Relaxed structures: amorphous Al88Y12 oxide

A learned potential made each cell by melting and quenching, and DFT then relaxed it at 0 K.

A cell of the glass, with its volume free (Al35O60Y5), relaxed in r2SCAN+rVV10:
100
Lattice="10.3555 0 0 0 10.3555 0 0 0 10.3555" pbc="T T T"
Y 9.625 1.409 0.154
O 9.489 6.196 0.318
O 7.245 4.706 0.683
O 1.249 0.237 0.865
O 7.589 7.958 0.96
Al 6.679 3.054 1.118
O 9.63 3.395 1.136
Al 7.002 9.602 1.227
Al 8.885 4.955 1.321
O 3.412 5.662 1.286
Al 9.311 8.531 1.325
O 8.614 10.228 1.283
O 2.119 3.042 1.416
O 5.062 2.818 1.568
O 3.956 8.911 1.601
Al 1.734 1.38 2.126
O 0.447 8.251 2.266
Al 2.706 4.456 2.354
Y 2.489 7.404 2.456
O 7.529 2.546 2.659
O 3.38 1.075 2.785
O 0.123 1.679 2.832
Al 9.278 3.003 2.833
O 6.177 9.899 2.782
Al 4.383 9.98 2.919
Al 4.504 2.464 3.142
O 8.921 4.919 3.075
O 1.486 5.444 3.14
O 8.65 8.664 3.488
O 3.792 3.99 3.677
Al 10.325 8.753 3.902
O 3.897 6.69 4.03
Al 7.325 9.525 4.129
O 5.472 1.842 4.465
Al 7.225 2.409 4.52
O 3.94 9.384 4.506
O 9.104 2.845 4.614
O 0.668 10.209 4.57
Al 0.184 1.598 4.716
O 1.698 2.476 4.68
Al 8.562 4.908 4.794
Al 1.091 5.887 4.784
O 1.043 7.658 4.811
O 7.621 0.658 5.073
Al 3.953 5.103 5.089
Al 4.683 7.785 5.154
O 7.042 4.113 5.32
O 6.331 8.575 5.275
O 10.069 5.279 5.661
O 2.385 5.479 5.879
O 7.96 6.476 5.861
Al 2.561 2.675 6.11
O 5.109 6.051 6.064
Y 5.212 0.333 6.15
Y 1.915 9.352 6.186
O 4.085 3.52 6.343
O 10.102 1.369 6.521
O 8.994 9.209 6.503
Al 6.694 5.346 6.733
Al 8.45 0.575 6.776
Al 7.444 8.177 6.802
O 3.939 8.325 6.767
O 2.873 1.038 6.86
Al 9.341 6.152 7.116
O 1.486 3.533 7.274
O 7.368 1.923 7.358
O 6.673 9.77 7.5
Al 1.913 5.225 7.607
Al 0.3 2.379 7.826
Al 4.612 7.026 7.764
O 6.363 7.008 7.774
O 8.252 4.983 7.88
O 0.583 6.397 7.925
Al 4.761 3.189 7.96
O 5.02 1.375 8.188
O 6.093 4.233 8.171
O 8.678 7.531 8.186
O 1.004 9.415 8.15
O 3.474 5.777 8.286
Al 9.6 9.062 8.325
Al 7.75 3.314 8.465
O 8.717 0.217 8.734
Al 3.173 1.214 8.675
Al 6.734 0.729 8.819
O 9.434 2.948 8.847
O 1.359 1.821 9.197
O 3.511 2.979 9.182
O 3.21 9.997 9.48
O 4.66 7.432 9.645
O 1.626 5.039 9.709
Y 7.279 6.501 9.715
Al 0.514 6.666 9.734
Al 1.52 9.351 9.931
O 7.181 2.191 9.956
Al 2.011 3.341 10.026
Al 3.24 6.235 10.01
O 10.161 8.543 10.044
O 5.986 10.021 10.212
O 2.03 7.557 10.279
Al 4.475 9.085 10.275

A cell of the glass, with its volume free (Al35O60Y5), relaxed in r2SCAN+rVV10:
100
Lattice="10.5005 0 0 0 10.5005 0 0 0 10.5005" pbc="T T T"
O 9.113 9.518 0.007
O 3.322 4.469 0.137
Al 9.378 7.797 0.142
Al 0.719 2.383 0.24
Y 7.865 3.037 0.283
O 6.783 1.015 0.6
Al 7.49 9.916 0.618
Al 5.037 1.232 0.81
Al 4.896 4.925 0.908
O 1.754 1.258 1.111
O 1.881 6.537 1.05
O 5.174 2.966 1.278
O 0.816 3.811 1.308
O 5.277 6.652 1.305
O 1.491 9.262 1.338
Al 2.302 4.878 1.619
O 9.864 7.388 1.785
Al 1.133 7.744 2.146
Al 1.044 0.199 2.307
O 8.752 3.681 2.254
O 7.561 9.481 2.349
O 4.783 0.514 2.461
O 4.05 4.867 2.553
O 9.915 0.236 2.654
Al 10.414 4.058 2.873
Al 4.768 3.308 2.954
O 7.407 6.032 3.097
Al 8.932 6.92 3.23
Al 6.169 10.165 3.15
O 1.675 4.79 3.325
Al 7.893 4.395 3.64
O 2.062 0.078 3.728
O 3.413 2.449 3.691
Y 5.409 6.686 3.722
Al 8.706 10.239 3.746
Al 3.649 0.684 3.811
O 6.25 3.549 3.803
O 9.764 5.476 3.866
O 1.342 7.748 3.86
O 7.149 0.824 4.059
O 5.489 8.864 4.088
O 0.348 2.91 4.294
Al 2.047 3.351 4.322
O 8.893 8.255 4.379
Al 6.817 2.351 5.131
O 8.313 3.446 5.086
O 9.545 0.098 5.284
O 4.543 0.389 5.273
Y 1.149 6.037 5.297
Y 1.032 9.669 5.47
O 6.685 6.952 5.596
O 4.516 5.786 5.669
O 2.475 4.08 5.811
Al 5.552 9.487 5.812
Al 9.885 3.106 5.853
Al 8.035 7.927 5.899
O 5.104 2.757 6.084
Al 4.137 4.226 6.331
O 7.304 9.465 6.35
O 2.328 0.571 6.634
O 7.497 1.607 6.557
O 10.438 4.633 6.648
O 1.058 7.76 6.627
Al 8.636 0.214 6.81
Al 4.014 1.351 6.793
O 4.696 8.341 6.782
Al 5.506 6.697 6.951
O 10.397 1.977 7.113
O 8.907 7.187 7.3
O 6.85 5.343 7.594
O 5.242 0.43 7.728
O 9.963 9.744 7.71
Al 10.362 8.065 7.822
Al 1.476 1.585 7.88
O 3.12 2.418 8.018
Al 6.684 1.371 8.076
O 4.292 4.621 8.069
Al 0.24 4.47 8.378
Al 8.25 5.956 8.45
O 8.083 0.49 8.613
Al 5.909 4.393 8.692
O 1.734 5.511 8.735
O 5.408 7.017 8.799
Y 4.662 9.102 8.894
O 6.411 2.775 9.009
Al 2.858 4.001 8.963
O 9.192 4.643 9.146
O 1.179 3.146 9.179
Al 9.704 0.277 9.338
O 1.073 0.471 9.283
O 0.153 7.493 9.469
O 2.648 8.539 9.577
Al 1.848 6.98 9.783
O 8.022 6.917 9.979
O 3.921 0.315 10.326
O 6.303 4.945 10.322
O 9.609 1.797 10.387
Al 6.256 7.054 10.377
Al 2.246 10.185 10.444
O 6.267 8.87 10.453

A cell of the glass, with its volume free (Al35O60Y5), relaxed in r2SCAN+rVV10:
100
Lattice="10.429 0 0 0 10.429 0 0 0 10.429" pbc="T T T"
O 1.708 2.483 0.07
O 6.094 9.757 0.154
Al 1.542 0.712 0.432
Al 9.446 3.979 0.443
Al 1.935 7.823 0.391
O 1.106 9.381 0.359
O 3.583 7.166 0.458
O 9.13 2.318 0.838
O 0.686 4.996 0.77
Al 7.634 8.881 0.775
Al 2.274 3.914 0.909
Al 4.747 0.176 0.99
O 5.241 1.807 1.139
O 4.093 4.383 1.197
O 8.686 10.262 1.338
O 6.389 5.92 1.546
O 9.015 4.961 1.885
O 1.339 7.315 1.98
O 9.171 7.611 2.047
O 1.034 0.884 2.111
Al 5.22 3.219 2.075
Al 10.351 6.145 2.076
O 4.328 9.433 2.278
Y 4.855 7.266 2.429
O 6.858 8.553 2.496
O 6.901 3.472 2.635
Y 0.163 9.354 2.582
O 2.093 3.514 2.694
Al 7.479 5.082 2.659
Y 8.144 1.573 2.838
Al 1.864 1.862 3.248
O 3.405 1.124 3.472
O 3.333 6.008 3.516
Al 8.161 7.847 3.542
O 6.26 0.76 3.559
O 4.613 3.306 3.755
O 0.488 5.875 3.751
Al 1.938 7.055 3.753
O 2.066 8.855 3.847
Al 3.467 9.841 3.77
Al 3.179 4.315 3.904
O 7.646 6.205 4.039
Al 6.076 9.469 4.06
O 9.482 0.183 4.18
O 5.083 7.924 4.472
Al 4.897 1.595 4.578
O 9.757 8.027 4.568
O 1.251 1.77 4.876
O 8.795 2.609 4.866
O 7.509 8.901 4.958
O 4.623 10.165 5.13
Al 10.418 6.553 5.305
Al 10.039 1.441 5.47
O 2.466 4.191 5.548
O 1.698 6.967 5.637
Al 9.103 9.334 5.653
Al 7.587 5.956 5.803
O 6.285 1.863 5.946
Al 7.468 3.117 5.882
O 6.477 4.613 5.884
O 3.837 2.103 6.023
O 9.284 5.477 6.12
Al 2.135 2.503 6.275
Al 2.446 5.652 6.54
Y 4.548 8.432 6.632
O 9.953 0.112 6.656
O 0.401 2.729 6.979
O 4.07 6.111 7.027
Al 5.097 2.134 7.203
O 9.172 8.152 7.169
Al 9.93 4.235 7.303
O 6.91 6.621 7.294
O 8.302 3.442 7.436
O 1.028 5.296 7.536
Al 5.602 5.305 7.507
O 6.328 9.091 7.806
O 2.762 9.354 7.831
O 2.383 1.787 8.011
O 5.678 3.535 8.123
Al 7.72 8.066 8.229
O 5.019 0.81 8.337
Y 0.323 9.215 8.396
Al 3.331 0.386 8.605
Al 0.909 2.398 8.835
Al 7.288 3.187 8.856
Al 6.548 10.417 8.973
O 10.283 3.943 9.158
O 7.482 1.515 9.28
Al 1.051 5.436 9.332
O 5.49 5.743 9.323
O 8.405 9.645 9.321
O 0.153 0.877 9.455
O 0.968 7.179 9.479
O 2.65 4.785 9.641
O 7.843 4.43 9.983
O 7.654 7.43 9.974
Al 8.909 0.827 10.237
Al 4.048 5.581 10.272
Al 6.932 5.897 10.314
O 3.253 0.279 10.374

A cell of the glass, with its volume free (Al35O60Y5), relaxed in r2SCAN+rVV10:
100
Lattice="10.418 0 0 0 10.418 0 0 0 10.418" pbc="T T T"
O 3.076 4.219 0.252
O 4.055 9.015 0.433
Al 6.124 1.416 0.643
O 1.417 9.48 0.809
O 1.372 2.46 1.033
Al 6.674 5.986 1.015
Al 3.248 2.635 1.119
O 5.178 5.192 1.311
Al 2.539 8.183 1.26
Al 8.353 3.375 1.431
Al 9.52 6.067 1.404
O 8.661 0.063 1.478
O 0.2 4.758 1.624
O 6.864 2.538 1.748
O 8.041 5.113 1.672
Al 8.024 8.793 1.722
O 6.04 0.029 1.769
O 1.735 6.72 1.782
Y 0.368 0.512 1.862
Al 4.39 9.923 1.857
O 6.7 7.48 1.959
O 3.463 0.997 2.156
O 9.398 7.61 2.182
O 9.433 2.462 2.467
Al 0.58 3.291 2.579
O 3.876 3.326 2.742
O 3.459 8.732 2.819
Al 4.616 4.901 2.956
Y 7.596 1.081 3.407
Al 1.635 5.97 3.368
O 3.445 6.055 3.606
O 7.903 8.993 3.61
O 0.182 9.644 3.639
Al 3.968 1.821 3.677
O 1.083 1.816 3.795
O 1.441 4.266 3.768
Al 6.861 7.472 3.786
O 6.015 5.259 3.905
Al 9.692 8.117 3.936
Al 3.811 7.674 4.16
O 5.545 1.345 4.256
O 0.67 7.019 4.414
O 8.163 6.481 4.564
O 8.025 3.139 4.669
O 5.476 8.014 4.732
Al 0.609 0.431 4.812
Al 7.36 4.757 4.863
Al 1.869 3.118 5.098
O 3.176 1.897 5.225
O 9.4 0.86 5.43
O 3.144 7.75 5.77
Al 5.422 0.862 5.946
Al 9.125 2.583 5.942
O 9.301 8.354 5.872
O 0.339 3.248 6.103
O 7.051 0.229 6.166
O 2.599 4.339 6.204
O 1.373 10.126 6.17
Al 8.618 6.612 6.348
O 4.275 10.023 6.263
Al 8.645 9.925 6.403
Al 4.747 8.234 6.451
O 7.664 5.056 6.559
Y 1.149 7.775 6.623
O 5.071 6.35 6.901
O 10.121 5.868 7.017
Al 2.792 0.229 7.063
Al 1.036 4.602 7.187
Al 3.689 5.286 7.246
O 5.586 1.754 7.508
O 8.354 2.555 7.517
Al 7.27 1.189 7.904
O 2.139 5.943 7.928
O 7.834 7.192 7.916
O 2.818 1.635 8.085
O 5.317 8.485 8.149
O 8.533 10.266 8.107
O 2.655 9.339 8.317
O 4.456 4.137 8.435
Al 6.039 6.794 8.384
O 0.05 8.449 8.549
Al 4.287 2.371 8.553
Y 8.574 4.565 8.553
O 0.583 3.863 8.791
Al 9.009 7.719 9.147
Al 3.873 8.268 9.271
O 4.51 6.594 9.477
Al 1.314 9.165 9.501
O 7.147 1.065 9.705
O 6.731 5.575 9.666
Al 8.642 0.058 9.943
O 10.337 0.763 9.89
Al 0.221 2.515 9.901
O 2.248 7.627 9.943
O 9.584 6.276 10.042
Al 4.577 4.946 10.057
Y 1.487 5.609 10.153
O 9.016 3.18 10.257
O 8.195 8.718 10.31
O 4.605 2.091 10.355
